Relaxed structures from a DFT study of these cases:
- an O vacancy with added Cl near the interface of amorphous Al2O3 on bixbyite In2O3(001)
- an O vacancy near the interface of amorphous Al2O3 on bixbyite In2O3(001)

They can include metastable forms and reference structures, such as a clean host or a free molecule. Learned potentials proposed many of the starting structures, and made any amorphous part.

A periodic cell (Al44ClIn48O137, charge +1), relaxed in HSE06:
230
Lattice="10.1571 0 0 0 10.1571 0 0 0 26.5713" pbc="T T T"
O 1.592 1.122 0.02
O 6.476 3.99 0.191
O 1.951 4.461 0.274
O 3.884 9.46 0.372
In 2.69 7.761 0.985
In 7.885 2.674 1.138
In 0.1 4.931 1.098
In 0.221 9.82 1.112
In 7.621 7.742 1.179
In 5.295 0.553 1.268
In 2.716 2.772 1.272
In 5.358 5.417 1.291
O 9.315 1.231 2.119
O 6.321 9.082 2.148
O 1.203 6.416 2.156
O 4.197 4.027 2.255
O 4.016 6.777 2.356
O 1.725 9.149 2.437
O 8.751 4.124 2.49
O 6.798 6.333 2.544
O 9.081 8.656 2.495
O 3.67 1.326 2.568
O 6.501 1.721 2.639
O 1.376 3.623 2.702
In 7.827 0.121 3.342
In 2.655 5.236 3.332
In 9.978 2.672 3.696
In 0.488 7.747 3.664
In 5.52 7.76 3.682
In 4.922 2.672 3.776
In 2.664 0.152 4.007
In 7.799 5.222 4.068
O 1.349 1.7 4.843
O 6.443 3.687 4.829
O 9.107 6.806 4.813
O 4.007 8.729 4.767
O 8.743 1.278 4.877
O 3.661 4.139 4.919
O 1.731 6.357 4.892
O 6.788 9.194 4.862
O 6.322 6.443 5.244
O 1.251 9.112 5.216
O 4.095 1.341 5.288
O 9.207 4.037 5.267
In 0.152 0.501 6.222
In 2.684 2.713 6.225
In 7.776 2.707 6.227
In 5.217 4.911 6.237
In 0.154 5.594 6.225
In 2.668 7.787 6.215
In 7.751 7.786 6.209
In 5.225 9.973 6.204
O 6.332 1.377 7.174
O 1.27 4.063 7.204
O 4.093 6.452 7.199
O 9.175 9.131 7.165
O 3.633 9.22 7.544
O 1.708 1.3 7.583
O 9.112 1.739 7.638
O 6.793 4.137 7.554
O 8.731 6.377 7.559
O 1.332 6.829 7.649
O 6.402 8.768 7.619
O 4.018 3.684 7.673
In 7.74 0.189 8.373
In 2.68 5.263 8.419
In 0.491 2.731 8.743
In 4.847 7.817 8.733
In 9.945 7.805 8.743
In 5.566 2.724 8.754
In 2.671 0.192 9.094
In 7.762 5.266 9.079
O 9.111 3.699 9.846
O 6.394 6.839 9.811
O 6.78 1.308 9.929
O 4.006 1.765 9.92
O 1.31 8.79 9.883
O 8.706 9.243 9.896
O 1.709 4.166 9.976
O 3.619 6.412 9.963
O 1.251 1.412 10.342
O 6.351 4.091 10.289
O 9.187 6.478 10.339
O 4.07 9.179 10.309
In 7.762 2.743 11.246
In 7.674 7.843 11.214
In 0.082 10.068 11.233
In 5.18 0.571 11.296
In 2.685 2.737 11.325
In 0.142 4.914 11.273
In 5.223 5.625 11.254
In 2.676 7.849 11.284
O 4.137 4.077 12.203
O 6.249 9.171 12.214
O 9.146 1.412 12.348
O 1.242 6.442 12.398
O 6.402 1.848 12.628
O 8.74 4.155 12.579
O 6.769 6.414 12.565
O 9.015 8.862 12.558
O 1.64 9.238 12.615
O 1.36 3.7 12.732
O 3.996 6.891 12.691
O 3.625 1.347 12.81
In 7.616 0.18 13.412
In 2.751 5.295 13.433
In 0.285 7.841 13.618
In 9.985 2.761 13.842
In 4.911 2.753 13.866
In 5.511 7.769 13.89
In 7.853 5.34 14.063
In 2.582 0.105 14.204
O 8.928 7.014 14.782
O 3.74 4.196 14.86
O 6.973 8.969 14.87
O 4.152 9.057 14.928
O 1.037 1.413 14.987
O 6.709 3.58 15.082
O 8.655 1.149 15.174
O 5.801 1.254 15.227
O 9.315 4.21 15.228
O 6.17 6.175 15.231
O 1.03 8.917 15.334
O 2.368 6.369 15.521
Al 7.246 2.02 15.803
Al 7.993 8.05 15.912
Al 10.078 0.218 15.993
Al 4.784 0.104 16.057
O 3.325 1.121 16.155
Al 6.099 4.778 16.248
O 1.524 3.855 16.346
Al 3.038 4.888 16.38
Al 1.436 7.532 16.452
Al 1.932 2.085 16.629
Al 10.15 4.827 16.607
O 9.141 9.068 16.872
O 4.702 4.2 17.14
O 0.04 6.578 17.094
O 0.676 1.032 17.42
O 7.53 4.84 17.389
O 7.136 7.551 17.371
O 7.365 2.039 17.577
O 5.55 9.836 17.577
O 1.427 8.506 18.015
O 2.519 5.502 18.055
O 9.867 4.067 18.249
O 2.585 2.787 18.32
Al 9.778 8.08 18.335
Al 8.102 3.458 18.427
Al 7.624 6.257 18.432
Al 4.293 3.193 18.538
Al 5.865 8.207 18.542
Al 6.525 0.749 18.723
Al 1.513 4.167 18.846
O 4.122 7.74 18.771
Al 0.902 0.358 19.015
Al 2.675 8.554 19.299
O 5.054 1.774 19.377
O 6.242 6.531 19.41
Al 3.42 6.099 19.545
O 8.941 6.876 19.466
O 2.577 0.125 19.65
O 6.807 9.316 19.58
O 9.724 9.461 19.569
O 4.395 4.479 19.722
O 7.036 3.856 19.751
O 7.679 1.335 20.074
Cl 0.409 2.224 20.158
O 2.153 7.271 20.34
O 2.054 4.806 20.438
Al 5.984 5.26 20.631
Al 8.229 9.79 20.665
Al 3.978 0.953 20.785
Al 6.52 2.508 20.925
O 4.355 6.268 21.229
Al 8.598 6.731 21.287
Al 3.696 4.132 21.459
O 3.135 2.378 21.566
Al 1.719 6.119 21.733
O 5.552 1.181 21.756
O 5.477 3.903 21.821
O 7.345 5.624 21.762
O 7.914 8.324 21.802
O 3.747 9.458 21.783
Al 9.221 2.195 21.966
O 10.093 6.059 22.032
O 9.176 0.445 22.096
O 7.706 2.881 22.208
Al 4.03 7.694 22.245
O 0.167 3.339 22.706
O 2.586 4.585 22.819
Al 1.886 2.799 22.902
O 2.452 7.298 22.919
O 1.498 0.922 22.951
Al 6.898 4.221 23.142
Al 2.962 10.131 23.22
Al 6.968 8.293 23.366
Al 5.742 1.181 23.509
Al 9.952 4.957 23.478
O 5.251 7.751 23.524
Al 0.061 10.142 23.464
O 0.143 8.485 23.984
O 6.929 10.023 23.997
O 4.128 0.884 24.151
O 6.136 2.729 24.211
O 8.413 4.674 24.203
O 6.118 5.409 24.195
O 7.97 7.385 24.466
O 0.909 5.808 24.593
Al 1.79 7.671 24.604
O 1.761 3.031 24.679
O 2.484 9.347 24.673
O 9.524 1.022 24.791
Al 4.843 6.357 24.955
Al 2.365 4.78 25.16
Al 7.489 5.819 25.286
Al 7.945 0.336 25.404
O 4.144 4.591 25.398
Al 9.466 7.762 25.449
O 3.173 6.828 25.509
Al 0.501 2.21 25.627
Al 5.274 3.247 25.646
Al 3.233 0.455 25.782
O 6.054 6.716 26.329
O 8.639 9.144 26.343
O 0.899 8.05 26.355
O 6.958 1.158 26.537
O 4.218 1.982 26.465
O 9.598 3.197 26.567
O 8.807 6.336 26.566
